Relaxed structures from a DFT study of the etch step CH3Cl(g) → CH3 (on 1 N) + Cl (on 1 Ga) (CH3Cl breaking its C-Cl bond) on bare GaN(10-10)

They can include metastable forms, forms that only their symmetry keeps from distorting, and reference structures, such as a clean host or a free molecule. Many lattices were held, and may come from another functional. Learned potentials proposed many of the starting structures, and made any amorphous part.

A slab (1 C, 1 Cl, 48 Ga, 3 H and 48 N atoms), relaxed in r2SCAN+rVV10 with the first 48 atoms held:
101
Lattice="10.8451 0 0 -4.9375 9.0948 0 0 0 25" pbc="T T F"
N 8.517 0.959 6
N 0.464 2.475 6
N 3.256 3.991 6
N 6.048 5.507 6
N -2.005 7.022 6
N 0.787 8.538 6
Ga 1.319 0.9 6.248
Ga 4.111 2.416 6.248
Ga 6.903 3.932 6.249
Ga -1.15 5.448 6.248
Ga 1.642 6.963 6.248
Ga 4.434 8.479 6.248
Ga 6.825 0.746 6.797
Ga -1.228 2.262 6.797
Ga 1.564 3.777 6.797
Ga 4.356 5.293 6.797
Ga -3.697 6.809 6.797
Ga -0.904 8.325 6.797
N 3.105 0.939 6.881
N 5.897 2.455 6.882
N -2.155 3.97 6.882
N 0.637 5.486 6.881
N 3.429 7.002 6.881
N -4.624 8.518 6.881
N 7.118 0.207 8.729
N -0.935 1.723 8.729
N 1.857 3.238 8.729
N 4.649 4.754 8.729
N -3.404 6.27 8.729
N -0.612 7.786 8.729
Ga -0.011 0.02 8.779
Ga 2.781 1.536 8.779
Ga 5.574 3.052 8.779
Ga -2.48 4.567 8.779
Ga 0.313 6.083 8.779
Ga 3.105 7.599 8.779
N 1.699 0.199 9.649
Ga 8.215 1.515 9.622
N 4.491 1.715 9.649
Ga 0.163 3.03 9.622
N 7.283 3.232 9.65
Ga 2.955 4.546 9.622
N -0.77 4.747 9.649
Ga 5.747 6.062 9.622
N 2.023 6.262 9.649
Ga -2.306 7.577 9.622
N 4.815 7.778 9.649
Ga 0.486 9.093 9.622
Ga 1.397 0.754 11.51
N 8.518 0.955 11.481
Ga 4.187 2.273 11.513
N 0.465 2.472 11.481
Ga 6.98 3.788 11.513
N 3.257 3.989 11.482
Ga -1.073 5.303 11.511
N 6.051 5.506 11.481
Ga 1.717 6.823 11.513
N -2.003 7.019 11.477
Ga 4.514 8.333 11.511
N 0.785 8.537 11.481
Ga -1.246 2.293 12.349
Ga 6.806 0.778 12.351
N 3.09 0.965 12.409
N 5.881 2.481 12.415
Ga 1.545 3.811 12.351
N -2.17 3.996 12.412
Ga 4.342 5.327 12.351
N 0.622 5.512 12.412
Ga -3.707 6.841 12.361
N 3.413 7.029 12.413
Ga -0.928 8.352 12.361
N -4.638 8.543 12.408
N -0.921 1.699 14.248
N -3.39 6.253 14.241
N -0.604 7.764 14.237
N 7.132 0.184 14.251
Ga 2.791 1.495 14.338
N 1.867 3.214 14.251
Ga 8.374 4.545 14.344
N 4.662 4.73 14.251
Ga 0.327 6.06 14.344
Ga 3.123 7.569 14.349
Ga -4.92 9.084 14.336
Ga 5.585 3.017 14.351
Ga 5.34 0.14 14.879
Ga 8.136 1.665 14.881
Ga 0.078 3.182 14.882
Ga 2.873 4.694 14.882
Ga 5.673 6.212 14.879
Ga -2.369 7.696 14.982
N 1.694 0.207 15.165
N 4.481 1.716 15.163
N 7.278 3.239 15.16
N -0.778 4.759 15.163
N 2.018 6.27 15.161
N 4.816 7.789 15.158
Cl -1.903 6.962 17.334
H -3.011 9.038 17.426
C -2.55 8.414 18.197
H -1.703 8.904 18.668
H -3.267 8.05 18.928

A slab (1 C, 1 Cl, 48 Ga, 3 H and 48 N atoms), relaxed in r2SCAN+rVV10 with the first 48 atoms held:
101
Lattice="10.8451 0 0 -4.9375 9.0948 0 0 0 25" pbc="T T F"
N 8.517 0.959 6
N 0.464 2.475 6
N 3.256 3.991 6
N 6.048 5.507 6
N -2.005 7.022 6
N 0.787 8.538 6
Ga 1.319 0.9 6.248
Ga 4.111 2.416 6.248
Ga 6.903 3.932 6.249
Ga -1.15 5.448 6.248
Ga 1.642 6.963 6.248
Ga 4.434 8.479 6.248
Ga 6.825 0.746 6.797
Ga -1.228 2.262 6.797
Ga 1.564 3.777 6.797
Ga 4.356 5.293 6.797
Ga -3.697 6.809 6.797
Ga -0.904 8.325 6.797
N 3.105 0.939 6.881
N 5.897 2.455 6.882
N -2.155 3.97 6.882
N 0.637 5.486 6.881
N 3.429 7.002 6.881
N -4.624 8.518 6.881
N 7.118 0.207 8.729
N -0.935 1.723 8.729
N 1.857 3.238 8.729
N 4.649 4.754 8.729
N -3.404 6.27 8.729
N -0.612 7.786 8.729
Ga -0.011 0.02 8.779
Ga 2.781 1.536 8.779
Ga 5.574 3.052 8.779
Ga -2.48 4.567 8.779
Ga 0.313 6.083 8.779
Ga 3.105 7.599 8.779
N 1.699 0.199 9.649
Ga 8.215 1.515 9.622
N 4.491 1.715 9.649
Ga 0.163 3.03 9.622
N 7.283 3.232 9.65
Ga 2.955 4.546 9.622
N -0.77 4.747 9.649
Ga 5.747 6.062 9.622
N 2.023 6.262 9.649
Ga -2.306 7.577 9.622
N 4.815 7.778 9.649
Ga 0.486 9.093 9.622
Ga 1.393 0.749 11.508
N 8.517 0.955 11.482
Ga 4.182 2.282 11.494
N 0.467 2.471 11.483
Ga 6.981 3.796 11.511
N 3.259 3.996 11.482
Ga -1.08 5.3 11.515
N 6.057 5.513 11.494
Ga 1.712 6.822 11.51
N -2.012 7.013 11.474
Ga 4.523 8.332 11.51
N 0.78 8.536 11.477
Ga 6.808 0.762 12.341
Ga 1.541 3.823 12.347
N 3.11 0.967 12.394
Ga -1.247 2.295 12.356
N 5.871 2.466 12.415
N 8.664 3.994 12.419
Ga 4.342 5.337 12.35
N 0.616 5.516 12.405
Ga -3.691 6.845 12.413
N 3.41 7.034 12.404
Ga -0.937 8.332 12.362
N -4.634 8.541 12.405
N 9.918 1.681 14.24
N 1.891 3.214 14.237
N -0.64 7.767 14.214
N 7.12 0.192 14.258
Ga 2.731 1.466 14.26
Ga 5.618 3.055 14.282
N 4.656 4.729 14.259
Ga 0.295 6.061 14.349
N -3.371 6.275 14.296
Ga 3.128 7.569 14.335
Ga -4.91 9.071 14.342
Ga -2.472 4.558 14.371
Ga 5.359 0.03 14.888
Ga 8.146 1.668 14.885
Ga 0.098 3.145 14.879
Ga 2.856 4.717 14.877
Ga 5.687 6.213 14.902
N 1.689 0.228 15.141
N -0.758 4.711 15.114
N 2 6.289 15.135
N 4.809 7.782 15.14
N 4.488 1.701 15.181
N 7.263 3.23 15.167
Ga -2.349 7.689 15.232
C 4.253 2.068 16.605
H 3.684 3.011 16.672
H 3.664 1.304 17.12
H 5.196 2.233 17.137
Cl -1.607 7.305 17.265

A slab (1 C, 1 Cl, 48 Ga, 3 H and 48 N atoms), relaxed in r2SCAN+rVV10 with the first 48 atoms held:
101
Lattice="10.8451 0 0 -4.9375 9.0948 0 0 0 25" pbc="T T F"
N 8.517 0.959 6
N 0.464 2.475 6
N 3.256 3.991 6
N 6.048 5.507 6
N -2.005 7.022 6
N 0.787 8.538 6
Ga 1.319 0.9 6.248
Ga 4.111 2.416 6.248
Ga 6.903 3.932 6.249
Ga -1.15 5.448 6.248
Ga 1.642 6.963 6.248
Ga 4.434 8.479 6.248
Ga 6.825 0.746 6.797
Ga -1.228 2.262 6.797
Ga 1.564 3.777 6.797
Ga 4.356 5.293 6.797
Ga -3.697 6.809 6.797
Ga -0.904 8.325 6.797
N 3.105 0.939 6.881
N 5.897 2.455 6.882
N -2.155 3.97 6.882
N 0.637 5.486 6.881
N 3.429 7.002 6.881
N -4.624 8.518 6.881
N 7.118 0.207 8.729
N -0.935 1.723 8.729
N 1.857 3.238 8.729
N 4.649 4.754 8.729
N -3.404 6.27 8.729
N -0.612 7.786 8.729
Ga -0.011 0.02 8.779
Ga 2.781 1.536 8.779
Ga 5.574 3.052 8.779
Ga -2.48 4.567 8.779
Ga 0.313 6.083 8.779
Ga 3.105 7.599 8.779
N 1.699 0.199 9.649
Ga 8.215 1.515 9.622
N 4.491 1.715 9.649
Ga 0.163 3.03 9.622
N 7.283 3.232 9.65
Ga 2.955 4.546 9.622
N -0.77 4.747 9.649
Ga 5.747 6.062 9.622
N 2.023 6.262 9.649
Ga -2.306 7.577 9.622
N 4.815 7.778 9.649
Ga 0.486 9.093 9.622
Ga 1.4 0.754 11.511
N 8.52 0.956 11.481
Ga 4.19 2.273 11.513
N 0.468 2.472 11.481
Ga 6.982 3.789 11.513
N 3.259 3.989 11.482
Ga -1.07 5.304 11.511
N 6.052 5.506 11.48
Ga 1.721 6.824 11.513
N -2.001 7.019 11.477
Ga 4.516 8.334 11.512
N 0.788 8.538 11.481
Ga 6.809 0.777 12.352
N 3.092 0.966 12.41
Ga -1.242 2.292 12.35
N 5.885 2.481 12.414
Ga 1.548 3.809 12.352
N -2.167 3.995 12.41
Ga 4.344 5.327 12.351
N 0.625 5.512 12.411
Ga -3.705 6.842 12.357
N 3.416 7.029 12.414
Ga -0.925 8.353 12.36
N -4.636 8.544 12.409
N -0.916 1.699 14.25
N -3.387 6.252 14.235
N -0.599 7.764 14.238
N 7.136 0.183 14.252
Ga 2.795 1.494 14.342
N 1.87 3.213 14.252
Ga -2.468 4.544 14.338
N 4.665 4.729 14.251
Ga 0.332 6.061 14.341
Ga -4.914 9.084 14.339
Ga 5.59 3.017 14.35
Ga 3.128 7.569 14.35
Ga 5.344 0.14 14.879
Ga 8.14 1.665 14.883
Ga 0.08 3.185 14.882
Ga 2.877 4.693 14.883
Ga 5.677 6.211 14.877
Ga -2.364 7.691 14.98
N 1.7 0.204 15.168
N 4.487 1.716 15.163
N 7.283 3.24 15.159
N -0.776 4.762 15.16
N 2.022 6.269 15.16
N 4.821 7.788 15.161
Cl -1.954 6.916 17.327
H -3.086 8.979 17.427
C -2.714 8.305 18.204
H -3.512 7.892 18.814
H -1.934 8.759 18.809

A slab (1 C, 1 Cl, 48 Ga, 3 H and 48 N atoms), relaxed in r2SCAN+rVV10 with the first 48 atoms held:
101
Lattice="10.8451 0 0 -4.9375 9.0948 0 0 0 25" pbc="T T F"
N 8.517 0.959 6
N 0.464 2.475 6
N 3.256 3.991 6
N 6.048 5.507 6
N -2.005 7.022 6
N 0.787 8.538 6
Ga 1.319 0.9 6.248
Ga 4.111 2.416 6.248
Ga 6.903 3.932 6.249
Ga -1.15 5.448 6.248
Ga 1.642 6.963 6.248
Ga 4.434 8.479 6.248
Ga 6.825 0.746 6.797
Ga -1.228 2.262 6.797
Ga 1.564 3.777 6.797
Ga 4.356 5.293 6.797
Ga -3.697 6.809 6.797
Ga -0.904 8.325 6.797
N 3.105 0.939 6.881
N 5.897 2.455 6.882
N -2.155 3.97 6.882
N 0.637 5.486 6.881
N 3.429 7.002 6.881
N -4.624 8.518 6.881
N 7.118 0.207 8.729
N -0.935 1.723 8.729
N 1.857 3.238 8.729
N 4.649 4.754 8.729
N -3.404 6.27 8.729
N -0.612 7.786 8.729
Ga -0.011 0.02 8.779
Ga 2.781 1.536 8.779
Ga 5.574 3.052 8.779
Ga -2.48 4.567 8.779
Ga 0.313 6.083 8.779
Ga 3.105 7.599 8.779
N 1.699 0.199 9.649
Ga 8.215 1.515 9.622
N 4.491 1.715 9.649
Ga 0.163 3.03 9.622
N 7.283 3.232 9.65
Ga 2.955 4.546 9.622
N -0.77 4.747 9.649
Ga 5.747 6.062 9.622
N 2.023 6.262 9.649
Ga -2.306 7.577 9.622
N 4.815 7.778 9.649
Ga 0.486 9.093 9.622
Ga 1.397 0.751 11.512
N 8.517 0.954 11.479
Ga 4.189 2.272 11.513
N 0.465 2.471 11.48
Ga 6.98 3.79 11.511
N 3.26 3.99 11.481
Ga -1.074 5.303 11.509
N 6.053 5.509 11.484
Ga 1.718 6.825 11.51
N -2.003 7.018 11.481
Ga 4.513 8.331 11.512
N 0.784 8.537 11.483
Ga 9.597 2.292 12.347
Ga 1.55 3.806 12.347
Ga 6.806 0.779 12.35
N 3.09 0.967 12.408
N 5.883 2.482 12.412
N 8.674 3.997 12.41
Ga 4.343 5.328 12.351
N 0.624 5.51 12.405
Ga -3.705 6.843 12.371
N 3.41 7.027 12.414
Ga -0.93 8.354 12.363
N 6.205 8.54 12.406
N 7.131 0.183 14.249
N 9.918 1.695 14.241
N 1.873 3.217 14.245
N -0.6 7.76 14.246
Ga 2.79 1.497 14.342
Ga 5.586 3.022 14.348
Ga 8.375 4.544 14.34
N 4.662 4.733 14.252
Ga 0.328 6.054 14.323
N -3.382 6.257 14.26
Ga 3.119 7.567 14.348
Ga -4.923 9.083 14.336
Ga 5.34 0.146 14.874
Ga 8.134 1.665 14.881
Ga 0.083 3.167 14.867
Ga 2.873 4.697 14.881
Ga 5.675 6.214 14.884
Ga -2.365 7.712 14.998
N -0.77 4.746 15.147
N 1.686 0.214 15.15
N 4.485 1.72 15.154
N 7.279 3.241 15.159
N 2.009 6.27 15.172
N 4.81 7.786 15.153
H -0.728 5.358 17.438
H 0.355 6.774 17.386
Cl -1.94 7.388 17.468
C -0.522 6.337 17.862
H -0.447 6.345 18.947
